Relaxed structures from a DFT study of W(CO)6 adsorbed on TiN(111), with a full layer of O in the places of the next N

They can include metastable forms and reference structures, such as a clean host or a free molecule. Learned potentials proposed many of the starting structures, and made any amorphous part.

A slab (C6N36O30Ti48W), relaxed in r2SCAN+rVV10 with the first 48 atoms held:
121
Lattice="10.3475 0 0 -5.1737 8.9612 0 0 0 30" pbc="T T F"
O 1.725 0 5
O 6.898 0 5
O -0.862 1.494 5
O 4.311 1.494 5
O 1.725 2.987 5
O 6.898 2.987 5
O -0.862 4.481 5
O 4.311 4.481 5
O -3.449 5.974 5
O 1.725 5.974 5
O -0.862 7.468 5
O 4.311 7.468 5
Ti 3.449 0 5.95
Ti 8.623 0 5.95
Ti 0.862 1.494 5.95
Ti 6.036 1.494 5.95
Ti -1.725 2.987 5.95
Ti 3.449 2.987 5.95
Ti 0.862 4.481 5.95
Ti 6.036 4.481 5.95
Ti -1.725 5.974 5.95
Ti 3.449 5.974 5.95
Ti -4.311 7.468 5.95
Ti 0.862 7.468 5.95
N 0 0 7.17
N 5.174 0 7.17
N 2.587 1.494 7.17
N 7.761 1.494 7.17
N 0 2.987 7.17
N 5.174 2.987 7.17
N -2.587 4.481 7.17
N 2.587 4.481 7.17
N 0 5.974 7.17
N 5.174 5.974 7.17
N -2.587 7.468 7.17
N 2.587 7.468 7.17
Ti 1.725 0 8.389
Ti 6.898 0 8.389
Ti -0.862 1.494 8.389
Ti 4.311 1.494 8.389
Ti 1.725 2.987 8.389
Ti 6.898 2.987 8.389
Ti -0.862 4.481 8.389
Ti 4.311 4.481 8.389
Ti -3.449 5.974 8.389
Ti 1.725 5.974 8.389
Ti -0.862 7.468 8.389
Ti 4.311 7.468 8.389
N 3.45 0.001 9.609
N 8.624 0.002 9.609
N 0.863 1.495 9.608
N 6.037 1.495 9.609
N -1.724 2.989 9.609
N 3.45 2.989 9.609
N 0.863 4.483 9.61
N 6.037 4.482 9.609
N -1.724 5.976 9.609
N 3.45 5.976 9.61
N -4.311 7.469 9.609
N 0.864 7.469 9.61
Ti 0.002 0.003 10.819
Ti 5.176 0.003 10.819
Ti 2.588 1.497 10.819
Ti 7.762 1.497 10.819
Ti 0.002 2.989 10.819
Ti 5.176 2.989 10.819
Ti -2.586 4.483 10.819
Ti 2.589 4.482 10.82
Ti 0 5.978 10.82
Ti 5.174 5.977 10.819
Ti -2.585 7.469 10.819
Ti 2.59 7.47 10.82
N 1.726 0.003 12.055
N 6.9 0.002 12.059
N -0.862 1.496 12.057
N 4.314 1.498 12.057
N 1.727 2.991 12.059
N 6.9 2.989 12.058
N -0.861 4.484 12.059
N 4.312 4.484 12.059
N -3.447 5.976 12.057
N 1.726 5.977 12.061
N -0.86 7.469 12.059
N 4.311 7.47 12.059
Ti 3.456 0.011 13.292
Ti 8.633 0.014 13.302
Ti 0.872 1.507 13.297
Ti 6.045 1.507 13.303
Ti -1.717 3.001 13.301
Ti 3.456 2.998 13.304
Ti 0.87 4.492 13.307
Ti 6.044 4.493 13.299
Ti -1.719 5.989 13.306
Ti 3.459 5.99 13.312
Ti -4.306 7.482 13.293
Ti 0.867 7.482 13.309
O 0.005 0.007 14.228
O 5.175 0.005 14.225
O 2.59 1.489 14.228
O 7.762 1.496 14.229
O -0.002 2.987 14.224
O 5.175 2.988 14.229
O -2.587 4.482 14.229
O 2.589 4.483 14.227
O 0.001 5.974 14.227
O 5.176 5.973 14.225
O -2.592 7.47 14.228
O 2.586 7.47 14.227
O 1.609 2.703 16.795
O 4.619 7.52 16.799
O -1.059 7.718 16.8
C 1.65 1.717 17.372
C 5.452 8.05 17.375
C -1.934 8.176 17.375
W 1.723 0.009 18.504
C 0.245 0.779 19.693
C 3.128 0.907 19.691
C -3.377 7.308 19.696
O -0.577 1.207 20.36
O 3.909 1.408 20.357
O -3.335 6.383 20.366

A slab (C6N36O30Ti48W), relaxed in r2SCAN+rVV10 with the first 48 atoms held:
121
Lattice="10.3475 0 0 -5.1737 8.9612 0 0 0 30" pbc="T T F"
O 1.725 0 5
O 6.898 0 5
O -0.862 1.494 5
O 4.311 1.494 5
O 1.725 2.987 5
O 6.898 2.987 5
O -0.862 4.481 5
O 4.311 4.481 5
O -3.449 5.974 5
O 1.725 5.974 5
O -0.862 7.468 5
O 4.311 7.468 5
Ti 3.449 0 5.95
Ti 8.623 0 5.95
Ti 0.862 1.494 5.95
Ti 6.036 1.494 5.95
Ti -1.725 2.987 5.95
Ti 3.449 2.987 5.95
Ti 0.862 4.481 5.95
Ti 6.036 4.481 5.95
Ti -1.725 5.974 5.95
Ti 3.449 5.974 5.95
Ti -4.311 7.468 5.95
Ti 0.862 7.468 5.95
N 0 0 7.17
N 5.174 0 7.17
N 2.587 1.494 7.17
N 7.761 1.494 7.17
N 0 2.987 7.17
N 5.174 2.987 7.17
N -2.587 4.481 7.17
N 2.587 4.481 7.17
N 0 5.974 7.17
N 5.174 5.974 7.17
N -2.587 7.468 7.17
N 2.587 7.468 7.17
Ti 1.725 0 8.389
Ti 6.898 0 8.389
Ti -0.862 1.494 8.389
Ti 4.311 1.494 8.389
Ti 1.725 2.987 8.389
Ti 6.898 2.987 8.389
Ti -0.862 4.481 8.389
Ti 4.311 4.481 8.389
Ti -3.449 5.974 8.389
Ti 1.725 5.974 8.389
Ti -0.862 7.468 8.389
Ti 4.311 7.468 8.389
N 3.451 0.002 9.609
N 8.624 0.002 9.609
N 0.863 1.495 9.609
N 6.037 1.495 9.609
N -1.724 2.989 9.609
N 3.45 2.988 9.609
N 0.863 4.482 9.609
N 6.036 4.483 9.609
N -1.724 5.976 9.609
N 3.45 5.975 9.61
N -4.311 7.469 9.609
N 0.864 7.469 9.609
Ti 0.001 0.002 10.821
Ti 5.177 0.003 10.818
Ti 2.588 1.496 10.82
Ti 7.763 1.496 10.82
Ti 0.002 2.989 10.82
Ti 5.175 2.99 10.818
Ti -2.586 4.485 10.819
Ti 2.587 4.481 10.819
Ti 0.002 5.977 10.818
Ti 5.175 5.978 10.82
Ti -2.586 7.471 10.82
Ti 2.589 7.471 10.82
N 1.726 0.002 12.058
N 6.899 0.003 12.059
N -0.861 1.496 12.058
N 4.314 1.497 12.058
N 1.727 2.99 12.059
N 6.898 2.991 12.058
N -0.861 4.484 12.058
N 4.313 4.481 12.058
N -3.447 5.976 12.059
N 1.724 5.976 12.058
N -0.859 7.469 12.058
N 4.313 7.471 12.059
Ti 3.454 0.012 13.3
Ti 8.633 0.012 13.298
Ti 0.868 1.504 13.295
Ti 6.045 1.504 13.305
Ti -1.716 2.997 13.3
Ti 3.454 2.999 13.307
Ti 0.87 4.491 13.306
Ti 6.043 4.495 13.307
Ti -1.72 5.986 13.305
Ti 3.457 5.988 13.299
Ti -4.306 7.481 13.297
Ti 0.871 7.481 13.306
O 0.001 0.002 14.241
O 5.174 0.002 14.227
O 2.592 1.491 14.224
O 7.762 1.501 14.224
O -0.004 2.99 14.226
O 5.174 2.988 14.228
O -2.586 4.482 14.228
O 2.588 4.482 14.228
O 0.001 5.976 14.229
O 5.17 5.974 14.226
O -2.581 7.474 14.223
O 2.588 7.464 14.225
O 7.776 0.032 16.832
O 1.413 2.388 16.827
O -3.778 6.683 16.831
C 8.747 0.046 17.435
C 0.937 1.537 17.423
C -4.243 7.538 17.43
W 0.102 0.061 18.575
C 1.786 0.068 19.74
C -0.729 1.509 19.761
C 4.454 7.588 19.782
O 2.727 0.07 20.388
O -1.195 2.314 20.425
O 3.995 6.791 20.461

A slab (C6N36O30Ti48W), relaxed in r2SCAN+rVV10 with the first 48 atoms held:
121
Lattice="10.3475 0 0 -5.1737 8.9612 0 0 0 30" pbc="T T F"
O 1.725 0 5
O 6.898 0 5
O -0.862 1.494 5
O 4.311 1.494 5
O 1.725 2.987 5
O 6.898 2.987 5
O -0.862 4.481 5
O 4.311 4.481 5
O -3.449 5.974 5
O 1.725 5.974 5
O -0.862 7.468 5
O 4.311 7.468 5
Ti 3.449 0 5.95
Ti 8.623 0 5.95
Ti 0.862 1.494 5.95
Ti 6.036 1.494 5.95
Ti -1.725 2.987 5.95
Ti 3.449 2.987 5.95
Ti 0.862 4.481 5.95
Ti 6.036 4.481 5.95
Ti -1.725 5.974 5.95
Ti 3.449 5.974 5.95
Ti -4.311 7.468 5.95
Ti 0.862 7.468 5.95
N 0 0 7.17
N 5.174 0 7.17
N 2.587 1.494 7.17
N 7.761 1.494 7.17
N 0 2.987 7.17
N 5.174 2.987 7.17
N -2.587 4.481 7.17
N 2.587 4.481 7.17
N 0 5.974 7.17
N 5.174 5.974 7.17
N -2.587 7.468 7.17
N 2.587 7.468 7.17
Ti 1.725 0 8.389
Ti 6.898 0 8.389
Ti -0.862 1.494 8.389
Ti 4.311 1.494 8.389
Ti 1.725 2.987 8.389
Ti 6.898 2.987 8.389
Ti -0.862 4.481 8.389
Ti 4.311 4.481 8.389
Ti -3.449 5.974 8.389
Ti 1.725 5.974 8.389
Ti -0.862 7.468 8.389
Ti 4.311 7.468 8.389
N 8.629 0 9.613
N 0.862 1.487 9.615
N 6.037 1.496 9.617
N -1.718 2.978 9.595
N 3.457 2.999 9.595
N 0.864 4.483 9.617
N 6.036 4.488 9.615
N -1.727 5.98 9.614
N 3.457 5.977 9.615
N -4.311 7.468 9.606
N 0.85 7.468 9.596
N -1.73 8.957 9.616
Ti 2.608 1.53 10.784
Ti 7.784 1.496 10.828
Ti -0.009 2.97 10.82
Ti 5.165 3.011 10.827
Ti -2.565 4.448 10.789
Ti 2.613 4.484 10.825
Ti -0.009 5.995 10.831
Ti 2.549 7.467 10.786
Ti -0.01 8.945 10.822
Ti 5.2 6.02 10.884
Ti -2.635 7.47 10.874
Ti -5.147 8.921 10.873
N 1.746 0.036 12.027
N -3.427 5.941 12.031
N 4.272 7.47 12.029
N -0.866 1.503 12.051
N 4.31 1.506 12.052
N 1.737 2.993 12.05
N 6.908 2.984 12.056
N -0.861 4.471 12.056
N 4.309 4.477 12.059
N 1.718 5.983 12.055
N -0.852 7.469 12.055
N 1.715 8.957 12.056
Ti 3.42 0.012 13.206
Ti 0.886 1.476 13.201
Ti 6.06 4.511 13.213
Ti -1.754 5.978 13.211
Ti 3.461 6.007 13.211
Ti 3.465 8.937 13.204
Ti 6.05 1.505 13.329
Ti 0.862 4.496 13.318
Ti -1.719 3.009 13.361
Ti 3.452 2.993 13.369
Ti 0.875 7.483 13.373
O 5.184 0.004 14.225
O 2.585 1.497 14.243
O 7.757 1.502 14.222
O 0.003 2.995 14.229
O 5.166 2.97 14.227
O -2.583 4.479 14.242
O 2.575 4.466 14.227
O 0.014 5.976 14.226
O 2.583 7.469 14.243
O -0.026 0.052 14.366
O 5.152 5.936 14.389
O -2.536 7.471 14.37
Ti -4.311 7.476 14.695
O -1.572 2.741 16.81
O 3.171 2.948 16.81
O -4.258 7.819 16.756
C -0.682 2.292 17.354
C 2.324 2.418 17.35
C -4.27 8.815 17.386
W 0.859 1.489 18.49
C 9.807 0.621 19.701
C 2.339 0.735 19.683
C 0.79 3.208 19.665
O 0.751 4.141 20.316
O 9.034 0.127 20.381
O 3.159 0.306 20.352

A slab (C6N36O30Ti48W), relaxed in rev-vdW-DF2 with the first 48 atoms held:
121
Lattice="10.362 0 0 -5.181 8.9737 0 0 0 30.042" pbc="T T F"
O 1.727 0 5.007
O 6.908 0 5.007
O -0.863 1.496 5.007
O 4.317 1.496 5.007
O 1.727 2.991 5.007
O 6.908 2.991 5.007
O -0.863 4.487 5.007
O 4.317 4.487 5.007
O -3.454 5.982 5.007
O 1.727 5.982 5.007
O -0.863 7.479 5.007
O 4.317 7.479 5.007
Ti 3.454 0 5.958
Ti 8.635 0 5.958
Ti 0.863 1.496 5.958
Ti 6.045 1.496 5.958
Ti -1.727 2.991 5.958
Ti 3.454 2.991 5.958
Ti 0.863 4.487 5.958
Ti 6.045 4.487 5.958
Ti -1.727 5.982 5.958
Ti 3.454 5.982 5.958
Ti -4.317 7.479 5.958
Ti 0.863 7.479 5.958
N 0 0 7.18
N 5.181 0 7.18
N 2.591 1.496 7.18
N 7.772 1.496 7.18
N 0 2.991 7.18
N 5.181 2.991 7.18
N -2.591 4.487 7.18
N 2.591 4.487 7.18
N 0 5.982 7.18
N 5.181 5.982 7.18
N -2.591 7.479 7.18
N 2.591 7.479 7.18
Ti 1.727 0 8.401
Ti 6.908 0 8.401
Ti -0.863 1.496 8.401
Ti 4.317 1.496 8.401
Ti 1.727 2.991 8.401
Ti 6.908 2.991 8.401
Ti -0.863 4.487 8.401
Ti 4.317 4.487 8.401
Ti -3.454 5.982 8.401
Ti 1.727 5.982 8.401
Ti -0.863 7.479 8.401
Ti 4.317 7.479 8.401
N 3.455 0.001 9.622
N 8.636 0.002 9.623
N 0.864 1.497 9.622
N 6.045 1.497 9.622
N -1.726 2.993 9.622
N 3.455 2.993 9.621
N 0.864 4.489 9.622
N 6.045 4.489 9.622
N -1.726 5.984 9.622
N 3.455 5.984 9.622
N -4.317 7.48 9.622
N 0.864 7.48 9.622
Ti 0.002 0.003 10.835
Ti 5.182 0.003 10.835
Ti 2.592 1.498 10.833
Ti 7.773 1.499 10.836
Ti 0.001 2.994 10.835
Ti 5.183 2.994 10.833
Ti -2.589 4.49 10.834
Ti 2.591 4.49 10.833
Ti 0.001 5.986 10.834
Ti 5.182 5.985 10.835
Ti -2.59 7.481 10.835
Ti 2.591 7.48 10.835
N 1.727 0.002 12.073
N 6.909 0.003 12.074
N -0.863 1.498 12.074
N 4.32 1.497 12.071
N 1.726 2.992 12.07
N 6.909 2.993 12.073
N -0.864 4.489 12.072
N 4.318 4.491 12.071
N -3.453 5.985 12.073
N 1.728 5.985 12.073
N -0.862 7.48 12.072
N 4.317 7.48 12.074
Ti 3.457 0.01 13.315
Ti 8.64 0.011 13.324
Ti 0.869 1.506 13.321
Ti 6.049 1.507 13.323
Ti -1.721 3.003 13.321
Ti 3.459 3.001 13.307
Ti 0.869 4.499 13.315
Ti 6.051 4.496 13.316
Ti -1.722 5.993 13.316
Ti 3.46 5.993 13.323
Ti -4.311 7.487 13.321
Ti 0.868 7.489 13.321
O 5.179 0 14.253
O 2.596 1.499 14.255
O 7.772 1.498 14.254
O 0.001 2.996 14.252
O 5.177 2.997 14.253
O -2.591 4.488 14.256
O 2.589 4.482 14.252
O 0.001 5.983 14.256
O 5.182 5.982 14.255
O -2.59 7.48 14.256
O 2.589 7.48 14.253
O -5.181 8.972 14.252
O 0.945 1.595 16.876
O 5.598 1.597 16.949
O 3.31 5.641 16.953
C 1.788 2.085 17.489
C 4.742 2.087 17.543
C 3.28 4.651 17.541
W 3.243 2.931 18.669
C 3.222 1.246 19.843
C 1.757 3.748 19.83
C 4.656 3.761 19.908
O 3.211 0.304 20.504
O 0.923 4.199 20.481
O 5.442 4.226 20.608

A slab (C6N36O30Ti48W), relaxed in vdW-DF2 with the first 48 atoms held:
121
Lattice="10.6041 0 0 -5.3021 9.1834 0 0 0 30.744" pbc="T T F"
O 1.768 0 5.124
O 7.069 0 5.124
O -0.883 1.531 5.124
O 4.418 1.531 5.124
O 1.768 3.061 5.124
O 7.069 3.061 5.124
O -0.883 4.592 5.124
O 4.418 4.592 5.124
O -3.535 6.122 5.124
O 1.768 6.122 5.124
O -0.883 7.653 5.124
O 4.418 7.653 5.124
Ti 3.534 0 6.098
Ti 8.837 0 6.098
Ti 0.883 1.531 6.098
Ti 6.186 1.531 6.098
Ti -1.768 3.061 6.098
Ti 3.534 3.061 6.098
Ti 0.883 4.592 6.098
Ti 6.186 4.592 6.098
Ti -1.768 6.122 6.098
Ti 3.534 6.122 6.098
Ti -4.418 7.653 6.098
Ti 0.883 7.653 6.098
N 0 0 7.348
N 5.302 0 7.348
N 2.651 1.531 7.348
N 7.953 1.531 7.348
N 0 3.061 7.348
N 5.302 3.061 7.348
N -2.651 4.592 7.348
N 2.651 4.592 7.348
N 0 6.122 7.348
N 5.302 6.122 7.348
N -2.651 7.653 7.348
N 2.651 7.653 7.348
Ti 1.768 0 8.597
Ti 7.069 0 8.597
Ti -0.883 1.531 8.597
Ti 4.418 1.531 8.597
Ti 1.768 3.061 8.597
Ti 7.069 3.061 8.597
Ti -0.883 4.592 8.597
Ti 4.418 4.592 8.597
Ti -3.535 6.122 8.597
Ti 1.768 6.122 8.597
Ti -0.883 7.653 8.597
Ti 4.418 7.653 8.597
N 3.535 0.001 9.846
N 8.837 0.001 9.848
N 0.884 1.531 9.847
N 6.187 1.531 9.847
N -1.767 3.062 9.847
N 3.535 3.062 9.846
N 0.884 4.593 9.846
N 6.186 4.593 9.846
N -1.767 6.123 9.847
N 3.535 6.124 9.847
N -4.418 7.654 9.847
N 0.884 7.654 9.847
Ti 0.001 0.001 11.087
Ti 5.302 0.002 11.086
Ti 2.652 1.532 11.083
Ti 7.954 1.532 11.087
Ti 0.001 3.063 11.086
Ti 5.303 3.063 11.083
Ti -2.65 4.593 11.084
Ti 2.651 4.593 11.083
Ti 0.001 6.124 11.084
Ti 5.303 6.123 11.085
Ti -2.651 7.654 11.084
Ti 2.651 7.654 11.087
N 4.421 1.532 12.348
N 1.767 3.062 12.348
N -0.883 4.594 12.349
N 4.419 4.596 12.347
N -3.533 6.125 12.349
N -0.882 7.654 12.349
N 1.768 0.002 12.351
N 7.071 0.003 12.352
N -0.882 1.532 12.352
N 7.07 3.063 12.351
N 1.769 6.125 12.351
N 4.419 7.655 12.352
Ti 3.539 0.014 13.633
Ti 8.845 0.015 13.645
Ti 0.892 1.546 13.639
Ti 6.193 1.545 13.639
Ti -1.757 3.077 13.641
Ti 3.543 3.075 13.623
Ti 0.894 4.609 13.634
Ti 6.196 4.603 13.634
Ti -1.759 6.137 13.632
Ti 3.544 6.136 13.639
Ti -4.411 7.665 13.641
Ti 0.891 7.669 13.641
O 0.002 0 14.561
O 5.299 0 14.559
O 2.659 1.534 14.56
O 7.956 1.535 14.561
O 0.001 3.068 14.559
O 5.299 3.07 14.56
O -2.651 4.594 14.562
O 2.65 4.587 14.56
O 0.002 6.124 14.562
O 5.308 6.122 14.558
O -2.65 7.656 14.562
O 2.651 7.655 14.56
O 5.827 1.578 17.215
O 1.104 1.812 17.214
O 3.669 5.785 17.214
C 4.997 2.112 17.811
C 1.982 2.263 17.809
C 3.62 4.8 17.81
W 3.533 3.058 18.977
C 3.442 1.353 20.193
C 5.053 3.833 20.194
C 2.1 3.988 20.192
O 3.392 0.419 20.865
O 5.886 4.257 20.867
O 1.316 4.499 20.863
